Relaxed structures from a DFT study of Se on Mo's site in Mo (Im-3m)

They can include metastable forms and reference structures, such as a clean host or a free molecule. Learned potentials proposed many of the starting structures, and made any amorphous part.

A periodic cell (Mo215Se), relaxed in r2SCAN:
216
Lattice="-9.4532 9.4532 9.4532 9.4532 -9.4532 9.4532 9.4532 9.4532 -9.4532" pbc="T T T"
Mo 7.869 7.869 -7.869
Mo 6.306 6.306 -6.306
Mo 9.453 6.302 -6.302
Mo 6.302 9.453 -6.302
Mo 4.727 4.727 -4.727
Mo 7.879 4.728 -4.728
Mo 11.027 4.728 -4.728
Mo 4.728 7.879 -4.728
Mo 7.875 7.875 -4.722
Mo 4.728 11.027 -4.728
Mo 6.298 3.151 -3.151
Mo 9.453 3.15 -3.15
Mo 12.608 3.151 -3.151
Mo 3.151 6.298 -3.151
Mo 6.302 6.302 -3.155
Mo 9.453 6.301 -3.15
Mo 3.15 9.453 -3.15
Mo 6.301 9.453 -3.15
Mo 3.151 12.608 -3.151
Mo 3.147 3.147 -3.147
Mo 1.584 1.584 -1.584
Mo 4.731 1.578 -1.578
Mo 7.876 1.575 -1.575
Mo 11.03 1.575 -1.575
Mo 14.175 1.578 -1.578
Mo 1.578 4.731 -1.578
Mo 4.725 4.725 -1.574
Mo 7.877 4.727 -1.576
Mo 11.029 4.727 -1.576
Mo 1.575 7.876 -1.575
Mo 4.727 7.877 -1.576
Mo 7.878 7.878 -1.577
Mo 1.575 11.03 -1.575
Mo 4.727 11.029 -1.576
Mo 1.578 14.175 -1.578
Se 0 0 0
Mo 3.177 0 0
Mo 6.293 0 0
Mo 9.453 0 0
Mo 12.613 0 0
Mo 15.73 0 0
Mo 0 3.177 0
Mo 3.152 3.152 0
Mo 6.303 3.152 0
Mo 9.453 3.151 0
Mo 12.603 3.152 0
Mo 0 6.293 0
Mo 3.152 6.303 0
Mo 6.303 6.303 0
Mo 9.453 6.302 0
Mo 0 9.453 0
Mo 3.151 9.453 0
Mo 6.302 9.453 0
Mo 0 12.613 0
Mo 3.152 12.603 0
Mo 0 15.73 0
Mo 1.584 -1.584 1.584
Mo 4.731 -1.578 1.578
Mo 7.876 -1.575 1.575
Mo 11.03 -1.575 1.575
Mo 14.175 -1.578 1.578
Mo -1.584 1.584 1.584
Mo 1.584 1.584 1.584
Mo 4.731 1.578 1.578
Mo 7.876 1.575 1.575
Mo 11.03 1.575 1.575
Mo 14.175 1.578 1.578
Mo -1.578 4.731 1.578
Mo 1.578 4.731 1.578
Mo 4.725 4.725 1.574
Mo 7.877 4.727 1.576
Mo 11.029 4.727 1.576
Mo -1.575 7.876 1.575
Mo 1.575 7.876 1.575
Mo 4.727 7.877 1.576
Mo 7.878 7.878 1.577
Mo -1.575 11.03 1.575
Mo 1.575 11.03 1.575
Mo 4.727 11.029 1.576
Mo -1.578 14.175 1.578
Mo 1.578 14.175 1.578
Mo 3.147 -3.147 3.147
Mo -3.147 3.147 3.147
Mo 3.147 3.147 3.147
Mo 6.298 -3.151 3.151
Mo 9.453 -3.15 3.15
Mo 12.608 -3.151 3.151
Mo 0 0 3.177
Mo 3.152 0 3.152
Mo 6.303 0 3.152
Mo 9.453 0 3.151
Mo 12.603 0 3.152
Mo 0 3.152 3.152
Mo 6.298 3.151 3.151
Mo 9.453 3.15 3.15
Mo 12.608 3.151 3.151
Mo -3.151 6.298 3.151
Mo 0 6.303 3.152
Mo 3.151 6.298 3.151
Mo 6.302 6.302 3.155
Mo 9.453 6.301 3.15
Mo -3.15 9.453 3.15
Mo 0 9.453 3.151
Mo 3.15 9.453 3.15
Mo 6.301 9.453 3.15
Mo -3.151 12.608 3.151
Mo 0 12.603 3.152
Mo 3.151 12.608 3.151
Mo 4.727 -4.727 4.727
Mo 7.879 -4.728 4.728
Mo 11.027 -4.728 4.728
Mo 1.578 -1.578 4.731
Mo 4.725 -1.574 4.725
Mo 7.877 -1.576 4.727
Mo 11.029 -1.576 4.727
Mo -1.578 1.578 4.731
Mo 1.578 1.578 4.731
Mo 4.725 1.574 4.725
Mo 7.877 1.576 4.727
Mo 11.029 1.576 4.727
Mo -4.727 4.727 4.727
Mo -1.574 4.725 4.725
Mo 1.574 4.725 4.725
Mo 4.727 4.727 4.727
Mo 7.879 4.728 4.728
Mo 11.027 4.728 4.728
Mo -4.728 7.879 4.728
Mo -1.576 7.877 4.727
Mo 1.576 7.877 4.727
Mo 4.728 7.879 4.728
Mo 7.875 7.875 4.722
Mo -4.728 11.027 4.728
Mo -1.576 11.029 4.727
Mo 1.576 11.029 4.727
Mo 4.728 11.027 4.728
Mo 6.306 -6.306 6.306
Mo 9.453 -6.302 6.302
Mo 3.151 -3.151 6.298
Mo 6.302 -3.155 6.302
Mo 9.453 -3.15 6.301
Mo 0 0 6.293
Mo 3.152 0 6.303
Mo 6.303 0 6.303
Mo 9.453 0 6.302
Mo -3.151 3.151 6.298
Mo 0 3.152 6.303
Mo 3.151 3.151 6.298
Mo 6.302 3.155 6.302
Mo 9.453 3.15 6.301
Mo -6.306 6.306 6.306
Mo -3.155 6.302 6.302
Mo 0 6.303 6.303
Mo 3.155 6.302 6.302
Mo 6.306 6.306 6.306
Mo 9.453 6.302 6.302
Mo -6.302 9.453 6.302
Mo -3.15 9.453 6.301
Mo 0 9.453 6.302
Mo 3.15 9.453 6.301
Mo 6.302 9.453 6.302
Mo 7.869 -7.869 7.869
Mo 4.728 -4.728 7.879
Mo 7.875 -4.722 7.875
Mo 1.575 -1.575 7.876
Mo 4.727 -1.576 7.877
Mo 7.878 -1.577 7.878
Mo -1.575 1.575 7.876
Mo 1.575 1.575 7.876
Mo 4.727 1.576 7.877
Mo 7.878 1.577 7.878
Mo -4.728 4.728 7.879
Mo -1.576 4.727 7.877
Mo 1.576 4.727 7.877
Mo 4.728 4.728 7.879
Mo 7.875 4.722 7.875
Mo -7.869 7.869 7.869
Mo -4.722 7.875 7.875
Mo -1.577 7.878 7.878
Mo 1.577 7.878 7.878
Mo 4.722 7.875 7.875
Mo 7.869 7.869 7.869
Mo 6.302 -6.302 9.453
Mo 3.15 -3.15 9.453
Mo 6.301 -3.15 9.453
Mo 0 0 9.453
Mo 3.151 0 9.453
Mo 6.302 0 9.453
Mo -3.15 3.15 9.453
Mo 0 3.151 9.453
Mo 3.15 3.15 9.453
Mo 6.301 3.15 9.453
Mo -6.302 6.302 9.453
Mo -3.15 6.301 9.453
Mo 0 6.302 9.453
Mo 3.15 6.301 9.453
Mo 6.302 6.302 9.453
Mo 4.728 -4.728 11.027
Mo 1.575 -1.575 11.03
Mo 4.727 -1.576 11.029
Mo -1.575 1.575 11.03
Mo 1.575 1.575 11.03
Mo 4.727 1.576 11.029
Mo -4.728 4.728 11.027
Mo -1.576 4.727 11.029
Mo 1.576 4.727 11.029
Mo 4.728 4.728 11.027
Mo 3.151 -3.151 12.608
Mo 0 0 12.613
Mo 3.152 0 12.603
Mo -3.151 3.151 12.608
Mo 0 3.152 12.603
Mo 3.151 3.151 12.608
Mo 1.578 -1.578 14.175
Mo -1.578 1.578 14.175
Mo 1.578 1.578 14.175
Mo 0 0 15.73
